Relaxed crystal structures

Fe14CoGa (Cmmm), relaxed in r2SCAN:
{"group": "Cmmm", "cell": {"a": 5.782, "b": 8.077, "c": 8.07}, "sites": [["Fe", "2a", 0, 0, 0], ["Fe", "2b", 0.5, 0, 0], ["Fe", "4e", 0.25, 0.25, 0], ["Fe", "4f", 0.25, 0.25, 0.5], ["Fe", "8n", 0, 0.2467, 0.2503], ["Fe", "8o", 0.2573, 0, 0.2487], ["Co", "2c", 0.5, 0, 0.5], ["Ga", "2d", 0, 0, 0.5]]}

Fe8Co2Ga (R3m), relaxed in r2SCAN:
{"group": "R3m", "cell": {"a": 4.053, "c": 27.259}, "sites": [["Ga", "3a", 0, 0, 0], ["Fe", "3a", 0, 0, 0.0932], ["Co", "3a", 0, 0, 0.1816], ["Fe", "3a", 0, 0, 0.2724], ["Fe", "3a", 0, 0, 0.3659], ["Co", "3a", 0, 0, 0.4544], ["Fe", "3a", 0, 0, 0.5439], ["Fe", "3a", 0, 0, 0.6336], ["Fe", "3a", 0, 0, 0.7261], ["Fe", "3a", 0, 0, 0.8181], ["Fe", "3a", 0, 0, 0.9079]]}
